Relaxed crystal structures

BaB2C5 (Amm2), relaxed in r2SCAN+rVV10:
{"group": "Amm2", "cell": {"a": 5.151, "b": 18.27, "c": 4.526}, "sites": [["Ba", "4e", 0.5, 0.1354, 0], ["C", "2a", 0, 0, 0.3385], ["C", "2a", 0, 0, 0.6567], ["B", "4d", 0, 0.0706, 0.1633], ["C", "4d", 0, 0.1432, 0.3379], ["C", "4d", 0, 0.2125, 0.1808], ["B", "4d", 0, 0.2868, 0.3401], ["C", "4d", 0, 0.3605, 0.158], ["C", "4d", 0, 0.4304, 0.3166]]}

BaB2C5 (C2), relaxed in r2SCAN+rVV10:
{"group": "C2", "cell": {"a": 18.07, "b": 4.516, "c": 5.388, "beta": 108.42}, "sites": [["Ba", "4c", 0.127, 0, 0.4761], ["C", "2a", 0, 0.3455, 0], ["C", "2a", 0, 0.6644, 0], ["B", "4c", 0.0651, 0.1717, -0.0549], ["C", "4c", 0.1404, 0.3472, -0.0286], ["C", "4c", 0.2126, 0.1903, 0.0047], ["B", "4c", 0.2868, 0.3502, -0.0059], ["C", "4c", 0.3631, 0.1673, 0.028], ["C", "4c", 0.4353, 0.325, 0.0471]]}

CsB2C4N (Amm2), relaxed in r2SCAN+rVV10:
{"group": "Amm2", "cell": {"a": 5.937, "b": 17.862, "c": 4.404}, "sites": [["Cs", "4e", 0.5, 0.1293, 0], ["C", "2a", 0, 0, 0.3038], ["C", "2a", 0, 0, 0.638], ["C", "4d", 0, 0.0688, 0.1367], ["B", "4d", 0, 0.1426, 0.315], ["N", "4d", 0, 0.2153, 0.1578], ["B", "4d", 0, 0.2858, 0.3279], ["C", "4d", 0, 0.3599, 0.1567], ["C", "4d", 0, 0.431, 0.3086]]}

K2B4C5N3 (Amm2), relaxed in r2SCAN+rVV10:
{"group": "Amm2", "cell": {"a": 13.212, "b": 7.572, "c": 4.374}, "sites": [["K", "4c", 0.1976, 0, 0], ["B", "2a", 0, 0, 0.3735], ["C", "2a", 0, 0, 0.7183], ["C", "4d", 0, 0.1725, 0.1999], ["C", "4d", 0, 0.1668, 0.8729], ["N", "2b", 0.5, 0, 0.3144], ["B", "2b", 0.5, 0, 0.6477], ["B", "4e", 0.5, 0.1668, 0.1479], ["N", "4e", 0.5, 0.1666, 0.8147]]}

K2B5C4N3 (Amm2), relaxed in r2SCAN+rVV10:
{"group": "Amm2", "cell": {"a": 12.382, "b": 7.706, "c": 4.437}, "sites": [["K", "4c", 0.2002, 0, 0], ["C", "2a", 0, 0, 0.2913], ["C", "2a", 0, 0, 0.613], ["C", "4d", 0, 0.16, 0.1316], ["B", "4d", 0, 0.1675, 0.7896], ["N", "2b", 0.5, 0, 0.3091], ["B", "2b", 0.5, 0, 0.6426], ["B", "4e", 0.5, 0.1668, 0.1429], ["N", "4e", 0.5, 0.1665, 0.8095]]}

Cs2B4C5N3 (R-3m), relaxed in r2SCAN+rVV10:
{"group": "R-3m", "cell": {"a": 5.056, "c": 69.023}, "sites": [["Cs", "6c", 0, 0, 0.0436], ["Cs", "6c", 0, 0, 0.1324], ["C", "6c", 0, 0, 0.3333], ["C", "18h", 0.1665, -0.1665, 0], ["C", "6c", 0, 0, 0.0883], ["B", "18h", 0.1678, -0.1678, 0.0881], ["N", "18h", 0.4996, -0.4996, 0.0881], ["B", "6c", 0, 0, 0.2452]]}

CsB2C4N (Amm2), relaxed in r2SCAN+rVV10:
{"group": "Amm2", "cell": {"a": 11.817, "b": 17.881, "c": 4.41}, "sites": [["Cs", "2a", 0, 0, 0.5432], ["Cs", "4d", 0, 0.1669, 1.0523], ["Cs", "2b", 0.5, 0, 0.98], ["C", "4c", 0.2476, 0, 0.3051], ["C", "4c", 0.2494, 0, 0.6386], ["C", "8f", 0.2451, 0.069, 0.1382], ["B", "8f", 0.2496, 0.1429, 0.3161], ["N", "8f", 0.2516, 0.2154, 0.1599], ["B", "8f", 0.2525, 0.2856, 0.3305], ["C", "8f", 0.2444, 0.3599, 0.1581], ["C", "8f", 0.2457, 0.4306, 0.3094]]}

CsB2C4N (P3), relaxed in r2SCAN+rVV10:
{"group": "P3", "cell": {"a": 6.742, "c": 11.968}, "sites": [["Cs", "3d", 0.6723, 0.0066, 0], ["Cs", "1a", 0, 0, 0.5], ["C", "1b", "1/3", "2/3", 0.2497], ["C", "3d", 0.5175, 0.8989, 0.2486], ["B", "3d", 0.1864, 0.24, 0.2484], ["B", "3d", 0.4727, 0.0973, 0.2455], ["N", "3d", 0.236, 0.0527, 0.2444], ["N", "1c", "2/3", "1/3", 0.2369], ["B", "1b", "1/3", "2/3", 0.7485], ["B", "1c", "2/3", "1/3", 0.7577], ["C", "3d", 0.1949, 0.2337, 0.7519], ["C", "3d", 0.2335, 0.0387, 0.7541], ["C", "3d", 0.4697, 0.0877, 0.7557], ["C", "3d", 0.5303, 0.9118, 0.7506]]}

KB2C4N (P-1), relaxed in r2SCAN+rVV10:
{"group": "P-1", "cell": {"a": 4.409, "b": 9.204, "c": 10.797, "alpha": 76.76, "beta": 90.46, "gamma": 103.93}, "sites": [["K", "1a", 0, 0, 0], ["K", "2i", 0.6543, 0.3215, -0.0008], ["K", "1b", 0, 0, 0.5], ["C", "2i", 0.7632, 0.9291, 0.2511], ["C", "2i", 0.0977, 0.9289, 0.2526], ["C", "2i", 0.6665, 0.0688, 0.2468], ["C", "2i", 0.5287, 0.7925, 0.248], ["B", "2i", 0.9174, 0.2168, 0.2471], ["B", "2i", 0.6325, 0.6444, 0.2503], ["N", "2i", 0.8332, 0.3612, 0.2489], ["N", "2i", 0.4025, 0.4992, 0.2501], ["B", "2i", 0.5024, 0.3586, 0.2519], ["B", "2i", 0.0741, 0.5011, 0.2518], ["C", "2i", 0.2572, 0.2119, 0.2445], ["C", "2i", -0.0224, 0.6515, 0.2441], ["C", "2i", 0.3379, 0.0691, 0.2472], ["C", "2i", 0.1995, 0.7914, 0.2484]]}

KB2C4N (P1), relaxed in r2SCAN+rVV10:
{"group": "P1", "cell": {"a": 4.409, "b": 9.202, "c": 10.686, "alpha": 77.78, "beta": 92.32, "gamma": 103.9}, "sites": [["K", "1a", 0.5, 0, 0], ["K", "1a", 0.1461, 0.3519, -0.0006], ["K", "1a", 0.8197, 0.6483, -0.0051], ["K", "1a", 0.7318, 0.435, 0.496], ["N", "1a", 0.3616, 0.0514, 0.2522], ["B", "1a", 0.6931, 0.0509, 0.2562], ["B", "1a", 0.2645, 0.1927, 0.2527], ["N", "1a", 0.933, 0.191, 0.2508], ["B", "1a", 0.1204, 0.91, 0.2514], ["N", "1a", 0.7921, 0.9136, 0.2494], ["C", "1a", 0.5094, 0.3431, 0.2413], ["B", "1a", 0.8491, 0.3381, 0.2456], ["C", "1a", 0.2195, 0.7653, 0.2429], ["B", "1a", 0.5632, 0.7677, 0.2486], ["C", "1a", 0.429, 0.4856, 0.2426], ["C", "1a", 0.1001, 0.4863, 0.2427], ["C", "1a", 0.9981, 0.6228, 0.2457], ["C", "1a", 0.6678, 0.6212, 0.2471], ["N", "1a", 0.0343, 0.3768, 0.7451], ["B", "1a", 0.3627, 0.3759, 0.7477], ["B", "1a", 0.9497, 0.5215, 0.748], ["C", "1a", 0.6093, 0.5251, 0.7509], ["B", "1a", 0.8046, 0.2301, 0.7507], ["C", "1a", 0.4598, 0.2253, 0.7523], ["C", "1a", 0.2012, 0.6693, 0.7486], ["C", "1a", 0.5291, 0.6684, 0.7459], ["C", "1a", 0.9078, 0.0819, 0.7512], ["C", "1a", 0.2374, 0.0842, 0.7484], ["C", "1a", 0.1024, 0.8079, 0.7441], ["C", "1a", 0.7686, 0.8074, 0.7426], ["C", "1a", 0.6718, 0.9459, 0.7456], ["C", "1a", 0.3384, 0.9469, 0.7449]]}

CsB2C4N (Amm2), relaxed in r2SCAN:
{"group": "Amm2", "cell": {"a": 11.985, "b": 17.896, "c": 4.414}, "sites": [["Cs", "2a", 0, 0, 0.98], ["Cs", "2b", 0.5, 0, 0.5431], ["Cs", "4e", 0.5, 0.1667, 0.0523], ["C", "4c", 0.2535, 0, 0.3052], ["C", "4c", 0.2519, 0, 0.6389], ["C", "8f", 0.256, 0.069, 0.1384], ["B", "8f", 0.2524, 0.1429, 0.3163], ["N", "8f", 0.251, 0.2154, 0.1601], ["B", "8f", 0.2501, 0.2857, 0.3307], ["C", "8f", 0.2575, 0.3599, 0.1583], ["C", "8f", 0.2556, 0.4306, 0.3096]]}

KB2C4N (P1), relaxed in r2SCAN+rVV10:
{"group": "P1", "cell": {"a": 6.734, "b": 6.736, "c": 10.533, "alpha": 97.29, "beta": 85.1, "gamma": 120.01}, "sites": [["K", "1a", 0.345, 0.985, 0], ["K", "1a", 0.0628, 0.364, -0.0005], ["K", "1a", 0.6838, 0.7036, -0.0004], ["K", "1a", 0.3417, 0.7699, 0.4966], ["C", "1a", 0.3533, 0.7243, 0.2326], ["C", "1a", 0.5383, 0.9582, 0.2372], ["C", "1a", 0.12, 0.6773, 0.2372], ["C", "1a", 0.4009, 0.5398, 0.2369], ["B", "1a", 0.2052, 0.2996, 0.2527], ["B", "1a", 0.7806, 1.0089, 0.2528], ["B", "1a", 0.0713, 0.875, 0.2529], ["B", "1a", 0.4924, 0.1595, 0.2535], ["B", "1a", 0.9208, 0.4365, 0.2534], ["B", "1a", 0.6438, 0.5878, 0.2532], ["N", "1a", 0.2556, 0.1136, 0.2555], ["N", "1a", 0.967, 0.2464, 0.2553], ["N", "1a", 0.8341, 0.8249, 0.2553], ["N", "1a", 0.6856, 0.3949, 0.2548], ["B", "1a", 0.3761, 0.642, 0.7565], ["B", "1a", 0.7101, 0.307, 0.7427], ["C", "1a", 0.2372, 0.2076, 0.7473], ["C", "1a", 0.8099, 0.9353, 0.7474], ["C", "1a", 0.0813, 0.7799, 0.7487], ["C", "1a", 0.2763, 0.0132, 0.7461], ["C", "1a", 1.0041, 0.1681, 0.7446], ["C", "1a", 0.8483, 0.7402, 0.7449], ["C", "1a", 0.5129, 0.0627, 0.7464], ["C", "1a", 0.9547, 0.3549, 0.7449], ["C", "1a", 0.6616, 0.504, 0.7449], ["C", "1a", 0.5734, 0.8872, 0.7526], ["C", "1a", 0.1305, 0.593, 0.7525], ["C", "1a", 0.4246, 0.4442, 0.7511]]}

KB3C2N2 (P-6), relaxed in r2SCAN+rVV10:
{"group": "P-6", "cell": {"a": 6.772, "c": 10.404}, "sites": [["K", "3j", 0.3173, 0.0245, 0], ["K", "1b", 0, 0, 0.5], ["C", "2g", 0, 0, 0.2359], ["C", "6l", 0.185, 0.2328, 0.2401], ["B", "6l", 0.8528, 0.5718, 0.2543], ["B", "6l", 0.14, 0.4316, 0.2548], ["N", "6l", 0.9033, 0.3853, 0.2562], ["N", "2h", "1/3", "2/3", 0.2558]]}

CsB3C2N2 (P-6), relaxed in r2SCAN:
{"group": "P-6", "cell": {"a": 6.78, "c": 11.933}, "sites": [["Cs", "3j", 0.3373, 0.0073, 0], ["Cs", "1b", 0, 0, 0.5], ["C", "2g", 0, 0, 0.2353], ["C", "6l", 0.1849, 0.2325, 0.2382], ["B", "6l", 0.8527, 0.5719, 0.2505], ["B", "6l", 0.1395, 0.431, 0.2501], ["N", "6l", 0.9033, 0.3854, 0.253], ["N", "2h", "1/3", "2/3", 0.2493]]}

NaB3C2N2 (P-6), relaxed in r2SCAN:
{"group": "P-6", "cell": {"a": 6.777, "c": 9.108}, "sites": [["Na", "3j", 0.2903, 0.0368, 0], ["Na", "1b", 0, 0, 0.5], ["C", "2g", 0, 0, 0.2348], ["C", "6l", 0.185, 0.2331, 0.239], ["B", "6l", 0.8528, 0.5712, 0.2502], ["B", "6l", 0.1407, 0.4328, 0.253], ["N", "6l", 0.9031, 0.3851, 0.2497], ["N", "2h", "1/3", "2/3", 0.2567]]}

NaB3C2N2 (Pm), relaxed in r2SCAN+rVV10:
{"group": "Pm", "cell": {"a": 6.772, "b": 8.87, "c": 6.776, "beta": 119.98}, "sites": [["Na", "1a", 0.2903, 0, 0.0368], ["Na", "1a", 0.9614, 0, 0.25], ["Na", "1a", 0.7491, 0, 0.7083], ["Na", "1b", 0.1214, 0.5, 0.0224], ["C", "2c", -0.0005, 0.2388, -0.0022], ["C", "2c", 0.1858, 0.2425, 0.2312], ["C", "2c", 0.7674, 0.2423, 0.95], ["C", "2c", 0.0488, 0.2425, 0.8129], ["B", "2c", 0.8536, 0.2556, 0.5691], ["B", "2c", 0.4299, 0.2541, 0.2804], ["B", "2c", 0.7196, 0.2563, 0.1452], ["B", "2c", 0.1414, 0.2582, 0.4308], ["B", "2c", 0.5684, 0.2578, 0.7064], ["B", "2c", 0.2928, 0.257, 0.8567], ["N", "2c", 0.9039, 0.2556, 0.3831], ["N", "2c", 0.6159, 0.2543, 0.5164], ["N", "2c", 0.4825, 0.2563, 0.0949], ["N", "2c", 0.3341, 0.2616, 0.6645]]}

K4B9C14N5 (R3), relaxed in r2SCAN:
{"group": "R3", "cell": {"a": 6.754, "c": 31.973}, "sites": [["K", "9b", 0.3138, 0.0291, 0], ["K", "3a", 0, 0, 0.8344], ["C", "3a", 0, 0, 0.9224], ["C", "9b", 0.185, 0.2329, 0.9213], ["B", "9b", 0.8528, 0.5718, 0.917], ["B", "9b", 0.14, 0.4317, 0.9169], ["N", "9b", 0.9032, 0.3853, 0.9166], ["N", "3a", 0, 0, 0.2499], ["C", "3a", 0, 0, 0.0809], ["C", "9b", 0.1955, 0.2314, 0.0812], ["C", "9b", 0.8486, 0.5685, 0.0825], ["B", "9b", 0.1482, 0.431, 0.0839], ["C", "9b", 0.9014, 0.3849, 0.0831], ["N", "3a", 0, 0, 0.4171]]}

Hf3PbB4 (P-6m2), relaxed in r2SCAN:
{"group": "P-6m2", "cell": {"a": 3.188, "c": 11.85}, "sites": [["Hf", "1a", 0, 0, 0], ["Hf", "2g", 0, 0, 0.2876], ["Pb", "1d", "1/3", "2/3", 0.5], ["B", "2h", "1/3", "2/3", 0.1463], ["B", "2i", "2/3", "1/3", 0.1464]]}

CsB2C4N (C2/c), relaxed in r2SCAN+rVV10:
{"group": "C2/c", "cell": {"a": 17.855, "b": 4.405, "c": 12.403, "beta": 107.36}, "sites": [["Cs", "8f", 0.1157, 0.7399, -0.0003], ["C", "4e", 0, 0.0449, 0.25], ["C", "4e", 0, 0.3792, 0.25], ["C", "8f", 0.0688, 0.8782, 0.2488], ["B", "8f", 0.143, 0.0557, 0.2509], ["N", "8f", 0.216, 0.8995, 0.2523], ["B", "8f", 0.2852, 0.0697, 0.2471], ["C", "8f", 0.3598, 0.898, 0.2497], ["C", "8f", 0.431, 0.05, 0.2513]]}

CsB2C4N (Amm2), relaxed in r2SCAN+rVV10:
{"group": "Amm2", "cell": {"a": 29.703, "b": 17.821, "c": 4.41}, "sites": [["Cs", "8f", 0.1002, 0.1345, -0.006], ["Cs", "8f", 0.3007, 0.1352, 0], ["Cs", "4e", 0.5, 0.1367, 0.0242], ["C", "2a", 0, 0, 0.3917], ["C", "2a", 0, 0, 0.7255], ["C", "4d", 0, 0.069, 0.2254], ["B", "4d", 0, 0.1432, 0.3981], ["C", "4d", 0, 0.2172, 0.2246], ["C", "4d", 0, 0.2864, 0.3973], ["C", "4d", 0, 0.3583, 0.2429], ["C", "4d", 0, 0.4302, 0.398], ["C", "4c", 0.2005, 0, 0.3919], ["C", "4c", 0.2005, 0, 0.7257], ["C", "8f", 0.2005, 0.069, 0.2256], ["B", "8f", 0.2004, 0.1432, 0.3983], ["C", "8f", 0.2004, 0.2172, 0.2248], ["C", "8f", 0.2004, 0.2864, 0.3975], ["C", "8f", 0.2005, 0.3583, 0.2431], ["C", "8f", 0.2005, 0.4302, 0.3982], ["N", "4c", 0.4005, 0, 0.4328], ["B", "4c", 0.4006, 0, 0.7626], ["B", "8f", 0.4003, 0.0704, 0.2666], ["C", "8f", 0.4001, 0.1429, 0.433], ["B", "8f", 0.4002, 0.2158, 0.2647], ["N", "8f", 0.4003, 0.2864, 0.4335], ["B", "8f", 0.4004, 0.3579, 0.2699], ["N", "8f", 0.4006, 0.4302, 0.4337]]}
